Relaxed structures from a DFT study of randomly placed interstitial H atoms in Co (P63/mmc); 3.1 per 100 lattice sites, begun with parallel moments

They can include metastable forms, forms that only their symmetry keeps from distorting, and reference structures, such as a clean host or a free molecule. Many lattices were held, and may come from another functional. Learned potentials proposed many of the starting structures, and made any amorphous part.

A periodic cell (192 Co and 6 H atoms, net moment 297.4 μB), relaxed in PBEsol with the lattice free:
198
Lattice="11.0607 2.1256 3.965 4.9127 -0.0008 -11.8859 -2.4633 12.7851 -0.002" pbc="T T T"
Co 4.907 1.419 -10.89
Co 7.365 1.42 -10.89
Co 6.137 3.544 -10.897
Co 4.934 5.664 -10.92
Co 3.681 7.845 -10.914
Co 6.137 7.818 -10.9
Co 4.907 9.945 -10.891
Co 3.674 12.073 -10.891
H 3.681 6.386 -9.9
H 8.59 6.382 -9.908
Co 3.682 0.709 -8.913
Co 6.139 0.707 -8.912
Co 4.911 2.835 -8.911
Co 7.364 2.834 -8.91
Co 9.801 2.849 -8.884
Co 12.313 2.852 -8.885
Co 3.68 4.937 -8.89
Co 8.596 4.939 -8.887
Co 6.14 4.96 -8.907
Co 11.06 4.967 -8.904
Co 2.421 7.116 -8.89
Co 4.933 7.116 -8.89
Co 7.342 7.117 -8.888
Co 9.845 7.111 -8.885
Co 3.678 9.241 -8.911
Co 6.137 9.236 -8.91
Co 8.592 9.239 -8.908
Co 11.029 9.246 -8.89
Co 2.448 11.365 -8.918
Co 4.907 11.363 -8.915
Co 7.366 11.359 -8.912
Co 9.825 11.361 -8.91
Co 6.128 13.489 -8.909
Co 8.595 13.46 -8.886
Co 4.913 1.42 -6.934
Co 7.37 1.418 -6.931
Co 9.825 1.414 -6.924
Co 3.683 3.546 -6.931
Co 6.141 3.547 -6.929
Co 8.595 3.546 -6.921
Co 11.055 3.548 -6.921
Co 13.515 3.546 -6.923
Co 2.449 5.679 -6.928
Co 4.914 5.677 -6.926
Co 7.366 5.678 -6.923
Co 9.828 5.677 -6.921
Co 12.283 5.671 -6.924
Co 14.742 5.667 -6.931
Co 3.68 7.81 -6.932
Co 6.139 7.814 -6.924
Co 8.595 7.813 -6.922
Co 11.05 7.808 -6.921
Co 13.486 7.789 -6.948
Co 2.448 9.942 -6.941
Co 4.912 9.942 -6.937
Co 7.367 9.942 -6.929
Co 9.821 9.942 -6.925
Co 12.275 9.947 -6.929
Co 1.218 12.077 -6.943
Co 3.68 12.077 -6.943
Co 6.14 12.074 -6.935
Co 8.597 12.068 -6.927
Co 11.053 12.072 -6.93
Co 13.508 12.074 -6.931
Co 9.826 14.2 -6.925
Co 12.279 14.202 -6.93
Co 3.686 0.715 -4.961
Co 6.144 0.717 -4.957
Co 2.454 2.845 -4.957
Co 4.915 2.841 -4.953
Co 1.225 4.97 -4.955
Co 3.684 4.97 -4.952
Co 6.143 4.967 -4.951
Co 2.452 7.097 -4.954
Co 1.216 9.23 -4.959
Co 3.682 9.199 -4.978
Co 6.147 9.228 -4.952
Co -0.01 11.362 -4.963
Co 2.427 11.379 -4.983
Co 4.939 11.379 -4.979
Co 7.372 11.361 -4.951
Co 6.14 13.495 -4.953
Co 11.051 13.491 -4.952
Co 7.371 2.837 -4.947
Co 9.83 2.837 -4.945
Co 12.286 2.835 -4.945
Co 8.6 4.967 -4.945
Co 11.056 4.965 -4.945
Co 13.512 4.963 -4.944
Co 4.913 7.096 -4.949
Co 7.37 7.098 -4.946
Co 9.825 7.098 -4.945
Co 12.277 7.092 -4.941
Co 8.597 9.23 -4.947
Co 11.05 9.23 -4.944
Co 9.827 11.361 -4.948
Co 12.28 11.362 -4.95
Co 8.595 13.491 -4.949
H 3.684 10.648 -3.97
Co 4.921 1.428 -2.977
Co 7.377 1.422 -2.972
Co 2.457 1.453 -2.998
Co 6.145 3.549 -2.975
Co 8.603 3.549 -2.971
Co 11.058 3.547 -2.969
Co 13.514 3.547 -2.971
Co 1.226 3.553 -2.979
Co 3.687 3.555 -2.976
Co 2.457 5.681 -2.979
Co 4.916 5.679 -2.979
Co 7.376 5.679 -2.974
Co 9.829 5.677 -2.971
Co 12.285 5.676 -2.968
Co 1.225 7.81 -2.975
Co 3.685 7.802 -2.974
Co 6.146 7.808 -2.974
Co 8.601 7.81 -2.973
Co 11.057 7.81 -2.969
Co -0.008 9.938 -2.979
Co 2.427 9.925 -2.954
Co 4.94 9.927 -2.952
Co 7.374 9.942 -2.973
Co 9.828 9.941 -2.97
Co 12.28 9.94 -2.967
Co 1.245 12.064 -2.997
Co 3.686 12.104 -2.952
Co 6.148 12.077 -2.972
Co 8.6 12.071 -2.976
Co 11.054 12.07 -2.973
Co 7.368 14.204 -2.975
Co 9.824 14.202 -2.976
H -0.015 12.785 -1.985
Co 1.201 0.727 -0.968
Co 3.711 0.725 -0.971
Co -0.002 2.841 -0.994
Co 2.456 2.848 -0.991
Co 4.915 2.844 -0.995
Co 7.378 2.841 -0.995
Co 9.832 2.836 -0.991
Co 12.286 2.838 -0.995
Co 1.227 4.968 -1.002
Co 3.687 4.968 -1.001
Co 6.149 4.971 -1
Co 8.604 4.967 -0.994
Co 11.059 4.966 -0.991
Co 0.002 7.104 -0.999
Co 2.453 7.101 -0.999
Co 4.915 7.099 -1.002
Co 7.375 7.095 -0.998
Co 9.833 7.095 -0.996
Co -1.234 9.238 -0.994
Co 1.223 9.229 -0.99
Co 3.683 9.232 -0.992
Co 6.143 9.231 -0.994
Co 8.604 9.231 -0.996
Co 11.056 9.227 -0.99
Co -0.005 11.335 -0.969
Co 2.458 11.362 -0.985
Co 4.917 11.364 -0.988
Co 7.371 11.365 -0.996
Co 9.826 11.361 -0.993
Co 3.686 13.495 -0.991
Co 6.144 13.492 -0.995
Co 8.594 13.49 -0.997
Co 4.89 1.405 0.977
Co 7.403 1.403 0.972
Co 3.677 3.545 0.986
Co 11.055 3.549 0.988
Co 6.146 3.576 0.97
Co 8.61 3.55 0.99
Co 2.43 5.664 0.964
Co 4.939 5.664 0.965
Co 7.38 5.672 0.984
Co 9.835 5.675 0.989
Co 3.681 7.842 0.967
Co 6.122 7.796 0.963
Co 8.631 7.794 0.964
Co 11.062 7.809 0.985
Co 2.451 9.946 0.994
Co 4.907 9.948 0.989
Co 9.835 9.945 0.984
Co 7.372 9.972 0.968
Co 1.225 12.072 0.995
Co 3.683 12.066 0.992
Co 6.142 12.074 0.99
Co 8.596 12.073 0.987
Co 7.369 14.202 0.989
Co 9.799 14.185 0.964
H 6.15 2.124 1.989
H 7.375 8.518 1.977
Co 9.831 2.836 2.977
Co 8.607 4.965 2.975
Co 7.372 7.065 2.992
Co 9.837 7.091 2.969
Co 8.624 9.247 2.99
Co 7.369 11.369 2.975
Co 6.146 13.489 2.977
Co 8.592 13.489 2.975

A periodic cell (192 Co and 6 H atoms, net moment 299.2 μB), relaxed in PBEsol with the lattice free:
198
Lattice="1.2306 -2.1296 11.8892 -11.062 -6.3865 -0.0008 6.1422 -10.639 -3.9603" pbc="T T T"
Co -4.92 -15.604 -2.971
Co -2.461 -15.604 -2.971
Co -3.688 -13.478 -2.973
Co -1.232 -13.476 -2.97
Co 1.223 -13.475 -2.969
Co -0.005 -11.35 -2.969
Co 2.451 -11.347 -2.966
Co 4.914 -11.345 -2.965
Co 3.686 -9.224 -2.968
Co -3.691 -16.316 -0.992
Co -4.92 -14.185 -0.995
Co -2.457 -14.184 -0.995
Co -0.005 -14.185 -0.991
Co -6.143 -12.062 -0.996
Co -3.687 -12.056 -0.996
Co -1.231 -12.058 -0.99
Co 1.223 -12.058 -0.988
Co 3.682 -12.053 -0.99
Co -7.371 -9.931 -0.994
Co -4.915 -9.932 -0.991
Co -2.459 -9.933 -0.991
Co -0.003 -9.932 -0.988
Co 2.454 -9.93 -0.986
Co 4.91 -9.929 -0.992
Co -6.145 -7.804 -0.99
Co -3.69 -7.807 -0.989
Co -1.235 -7.808 -0.987
Co 1.227 -7.809 -0.986
Co 3.688 -7.805 -0.987
Co -2.463 -5.681 -0.986
Co -0.006 -5.682 -0.989
Co 2.461 -5.679 -0.991
Co 1.233 -3.546 -0.989
Co -4.946 -15.622 0.969
Co -2.434 -15.619 0.969
Co -6.151 -13.478 0.988
Co -1.226 -13.472 0.989
Co 1.218 -13.472 0.989
Co -3.689 -13.445 0.967
Co -7.347 -11.366 0.966
Co -4.914 -11.347 0.988
Co -2.456 -11.347 0.988
Co -0.003 -11.347 0.992
Co 2.451 -11.345 0.992
Co 4.911 -11.347 0.992
Co -8.603 -9.19 0.969
Co -6.138 -9.218 0.984
Co -3.686 -9.224 0.987
Co -1.231 -9.224 0.99
Co 1.224 -9.223 0.992
Co 3.68 -9.223 0.993
Co -9.831 -7.089 0.995
Co -7.372 -7.09 0.988
Co -4.917 -7.094 0.986
Co -2.461 -7.096 0.991
Co -0.005 -7.1 0.991
Co 2.455 -7.104 0.99
Co -6.146 -4.963 0.986
Co -3.69 -4.965 0.988
Co -1.236 -4.971 0.993
Co 1.2 -4.983 0.969
Co -2.464 -2.839 0.995
Co -0.005 -2.834 0.995
H -3.688 -14.899 1.98
H 2.455 -4.26 1.976
Co -3.688 -16.345 2.998
Co -1.228 -16.315 2.98
Co -4.943 -14.173 2.995
Co -2.434 -14.169 2.997
Co -0.004 -14.186 2.977
Co 2.427 -14.169 2.998
Co -6.14 -12.061 2.973
Co -3.685 -12.052 2.975
Co -1.228 -12.057 2.973
Co 1.223 -12.056 2.973
Co 6.142 -12.053 2.976
Co 3.684 -12.05 2.976
Co -7.351 -9.917 2.989
Co -4.913 -9.935 2.967
Co -2.454 -9.934 2.967
Co -0.003 -9.932 2.971
Co 2.454 -9.93 2.971
Co 4.908 -9.933 2.977
Co -8.604 -7.795 2.975
Co -6.147 -7.8 2.965
Co -3.687 -7.804 2.964
Co -1.232 -7.807 2.968
Co 1.225 -7.809 2.969
Co 3.685 -7.807 2.972
Co -7.372 -5.675 2.966
Co -4.921 -5.673 2.962
Co -2.463 -5.679 2.966
Co -0.006 -5.682 2.971
Co 2.459 -5.708 2.994
Co -3.694 -3.545 2.966
Co -1.233 -3.545 2.97
Co 1.202 -3.53 2.995
Co -0.002 -1.414 2.974
Co -6.169 -9.24 4.935
Co -3.658 -9.242 4.93
Co 1.225 -9.228 4.949
Co -4.919 -7.067 4.93
Co -2.452 -7.101 4.945
Co -0.002 -7.099 4.949
Co -3.714 -4.978 4.927
Co -1.203 -4.981 4.928
Co -2.462 -2.804 4.931
Co -3.688 -17.733 4.962
Co -4.92 -15.609 4.96
Co -2.456 -15.606 4.963
Co -0.004 -15.606 4.961
Co -6.146 -13.478 4.955
Co -3.686 -13.477 4.96
Co -1.227 -13.478 4.962
Co 1.222 -13.477 4.961
Co 3.677 -13.471 4.959
Co -7.371 -11.357 4.956
Co -4.913 -11.36 4.952
Co -2.454 -11.354 4.955
Co -0.001 -11.352 4.955
Co 2.455 -11.354 4.953
Co 4.912 -11.346 4.958
Co -8.604 -9.221 4.958
Co -1.225 -9.226 4.951
Co 3.687 -9.225 4.951
Co -9.832 -7.101 4.951
Co -7.378 -7.093 4.951
Co 2.456 -7.098 4.951
Co -6.148 -4.962 4.951
Co 1.231 -4.968 4.955
Co 0.002 -2.831 4.953
H -4.914 -8.52 5.947
H -2.462 -4.257 5.94
Co -3.686 -16.315 6.941
Co -1.229 -16.315 6.941
Co -4.911 -14.19 6.938
Co -2.456 -14.19 6.94
Co -0.003 -14.19 6.942
Co 2.451 -14.187 6.943
Co -6.142 -12.064 6.937
Co -3.683 -12.065 6.938
Co -1.228 -12.063 6.939
Co 1.226 -12.064 6.939
Co 3.685 -12.06 6.939
Co 6.143 -12.05 6.946
Co 2.456 -9.967 6.912
Co -7.378 -9.938 6.942
Co -2.452 -9.939 6.94
Co -0.007 -9.94 6.933
Co 4.922 -9.936 6.935
Co -8.605 -7.806 6.938
Co -1.229 -7.811 6.935
Co 1.202 -7.793 6.912
Co 3.715 -7.792 6.915
Co -4.924 -5.672 6.942
Co 0.004 -5.681 6.933
Co 2.464 -5.672 6.931
Co 1.234 -3.543 6.935
Co -4.914 -9.967 6.962
Co -6.173 -7.791 6.961
Co -3.664 -7.794 6.961
Co -2.461 -5.707 6.955
Co -1.206 -3.528 6.955
H 2.459 -8.524 7.923
Co -4.913 -15.61 8.917
Co -6.137 -13.478 8.919
Co -3.684 -13.481 8.915
Co -1.228 -13.48 8.917
Co -7.367 -11.35 8.916
Co -4.912 -11.356 8.921
Co -2.456 -11.354 8.919
Co -0.003 -11.356 8.919
Co 2.456 -11.361 8.924
Co -8.595 -9.219 8.916
Co -6.144 -9.225 8.922
Co -3.685 -9.228 8.924
Co -1.233 -9.227 8.92
Co 1.201 -9.244 8.94
Co 3.715 -9.242 8.942
Co -7.375 -7.092 8.924
Co -4.916 -7.092 8.925
Co -2.459 -7.101 8.925
Co -0.008 -7.101 8.918
Co 2.461 -7.069 8.937
Co -3.694 -4.968 8.924
Co -1.255 -4.984 8.902
Co 1.257 -4.978 8.896
Co 0.003 -2.803 8.901
H 0.002 -4.259 9.914
Co -7.369 -9.93 10.897
Co -8.6 -7.801 10.904
Co -6.144 -7.804 10.901
Co -3.689 -7.807 10.903
Co -4.918 -5.676 10.901
Co -2.466 -5.681 10.907
Co -0.001 -5.71 10.924
Co -1.255 -3.533 10.927
Co 1.258 -3.53 10.925

A periodic cell (192 Co and 6 H atoms, net moment 300.4 μB), relaxed in PBEsol with the lattice free:
198
Lattice="-4.9156 8.5146 7.9322 -4.9163 -8.5153 7.9327 9.8324 0.0002 7.9327" pbc="T T T"
Co 0.002 -1.412 2.976
Co -1.228 0.711 2.972
Co 1.229 0.712 2.976
Co -2.455 1.418 4.95
Co -2.458 -2.833 4.964
Co 0 -2.83 4.966
Co -1.228 -0.707 4.956
Co 1.229 -0.706 4.959
Co 3.685 -0.704 4.962
Co 0.001 1.418 4.954
Co 2.458 1.419 4.956
Co -1.227 3.546 4.951
Co -2.46 -5.678 6.95
Co -3.679 -3.553 6.942
Co -1.229 -3.545 6.947
Co -2.453 -1.419 6.937
Co 0.001 -1.416 6.942
Co 2.458 -1.415 6.944
Co 4.915 -1.415 6.942
Co -3.682 0.711 6.931
Co -1.228 0.708 6.934
Co 1.23 0.709 6.936
Co 3.688 0.71 6.939
Co 6.145 0.71 6.942
Co -2.458 2.836 6.928
Co 0.002 2.832 6.928
Co 2.463 2.835 6.932
Co -3.686 4.968 6.937
Co -1.232 4.968 6.93
Co 1.228 -3.542 6.952
Co -4.916 -7.096 8.927
Co -2.462 -7.095 8.931
Co -3.685 -4.971 8.928
Co -1.232 -4.966 8.929
Co 1.223 -4.962 8.933
Co -4.887 -2.859 8.947
Co -2.454 -2.841 8.924
Co -0.001 -2.837 8.926
Co 2.457 -2.836 8.928
Co 4.908 -2.83 8.924
Co -3.678 -0.713 8.92
Co -1.228 -0.713 8.917
Co 1.23 -0.711 8.92
Co 3.687 -0.709 8.921
Co 6.144 -0.704 8.922
Co 8.606 -0.703 8.924
Co -4.913 1.418 8.917
Co -2.456 1.415 8.911
Co 0.002 1.409 8.911
Co 2.462 1.416 8.915
Co 4.917 1.419 8.919
Co 7.375 1.418 8.923
Co -1.252 3.533 8.891
Co 1.258 3.53 8.893
Co 3.694 3.546 8.919
Co -3.685 3.553 8.914
Co -4.909 5.685 8.921
Co -2.464 5.683 8.919
Co -0.003 5.706 8.897
Co -3.688 7.809 8.927
H 0.002 4.256 9.907
Co -1.232 -7.803 10.912
Co -4.916 -5.679 10.907
Co -2.458 -5.678 10.909
Co -0.002 -5.676 10.912
Co 2.453 -5.672 10.916
Co -6.145 -3.555 10.911
Co -3.685 -3.554 10.908
Co -1.228 -3.551 10.906
Co 1.227 -3.548 10.909
Co 3.683 -3.546 10.91
Co 6.118 -3.529 10.933
Co -4.915 -1.425 10.911
Co -2.456 -1.427 10.902
Co 0 -1.423 10.901
Co 2.459 -1.421 10.902
Co 4.915 -1.415 10.904
Co 7.375 -1.407 10.908
Co -6.152 0.703 10.91
Co -3.688 0.675 10.88
Co -1.226 0.698 10.893
Co 1.234 0.702 10.894
Co 3.693 0.708 10.896
Co 6.146 0.712 10.901
Co 0.001 2.808 10.917
Co 2.471 2.836 10.899
Co 4.92 2.837 10.902
Co 7.376 2.836 10.905
Co -4.938 2.852 10.887
Co -2.439 2.85 10.883
Co -6.121 4.99 10.932
Co -3.687 4.978 10.907
Co -1.254 4.988 10.927
Co 1.257 4.988 10.924
Co 3.692 4.966 10.908
Co -2.461 7.103 10.91
Co -0.004 7.106 10.916
H -3.692 2.122 11.902
Co -0.001 -7.095 12.893
Co 2.457 -7.096 12.897
Co -3.687 -4.971 12.886
Co -1.228 -4.969 12.888
Co 1.227 -4.968 12.893
Co 3.686 -4.972 12.893
Co 6.14 -4.969 12.9
Co -7.375 -2.841 12.891
Co -4.917 -2.842 12.888
Co -2.457 -2.846 12.885
Co -0.001 -2.843 12.888
Co 2.455 -2.843 12.887
Co 4.916 -2.839 12.89
Co -6.15 -0.714 12.894
Co -3.69 -0.722 12.888
Co -1.227 -0.72 12.884
Co 1.228 -0.72 12.88
Co 3.69 -0.71 12.881
Co 6.149 -0.707 12.883
Co -7.382 1.416 12.902
Co -4.95 1.405 12.916
Co -2.434 1.405 12.909
Co -0.02 1.399 12.864
Co 2.49 1.403 12.861
Co 4.923 1.418 12.881
Co 6.149 3.547 12.884
Co -6.153 3.553 12.903
Co -3.69 3.582 12.917
Co -1.232 3.557 12.893
Co 1.235 3.58 12.867
Co 3.698 3.552 12.882
Co -2.46 5.686 12.898
Co -0.001 5.686 12.896
Co 2.465 5.683 12.892
Co 4.918 5.677 12.894
Co 1.229 7.808 12.895
H 1.235 2.125 13.876
Co 4.945 -1.406 14.848
Co 3.686 -7.804 14.877
Co 0.001 -5.68 14.872
Co 2.457 -5.682 14.875
Co 4.917 -5.682 14.878
Co -3.686 -3.552 14.864
Co -1.227 -3.554 14.87
Co 1.223 -3.556 14.871
Co 3.687 -3.584 14.852
Co -2.46 -1.454 14.851
Co -7.377 -1.419 14.875
Co -4.926 -1.421 14.868
Co 0.003 -1.43 14.872
Co 2.435 -1.41 14.851
Co -8.606 0.708 14.88
Co -6.154 0.708 14.883
Co -3.718 0.723 14.86
Co -1.207 0.717 14.861
Co 1.232 0.679 14.896
Co 3.698 0.712 14.869
Co -4.924 2.844 14.884
Co -2.461 2.85 14.88
Co 4.925 2.837 14.864
Co -0.028 2.856 14.894
Co 2.487 2.852 14.889
Co -1.232 4.974 14.879
Co 1.227 4.981 14.874
Co 3.694 4.974 14.869
Co 2.459 7.104 14.872
Co 4.917 7.098 14.875
H 3.692 -2.141 15.863
H -2.461 -0.009 15.874
Co 1.2 3.539 16.84
Co 3.715 3.539 16.833
Co 2.459 5.713 16.834
Co 1.23 -4.973 16.856
Co 3.688 -4.978 16.861
Co 2.432 -2.858 16.881
Co -2.45 -2.844 16.855
Co 0.001 -2.845 16.859
Co -6.152 -0.707 16.861
Co -3.715 -0.722 16.884
Co -1.202 -0.728 16.886
Co 1.227 -0.712 16.868
Co 3.691 -0.682 16.879
Co -4.926 1.424 16.868
Co 0.003 1.42 16.869
Co 2.461 1.412 16.86
Co -2.459 1.451 16.888
Co -1.235 3.555 16.865
H 2.458 4.26 17.849
Co 1.228 -3.553 18.844
Co -2.456 -1.418 18.849
Co 2.456 -1.422 18.849
Co 1.226 0.706 18.849
Co -0.009 2.835 18.85
Co 0.002 -1.423 18.85
Co -3.69 0.714 18.85
Co -1.228 0.711 18.851
Co 2.453 2.808 18.867
Co -1.227 -0.707 20.829
Co 1.229 -0.71 20.83
Co -0.001 1.418 20.83
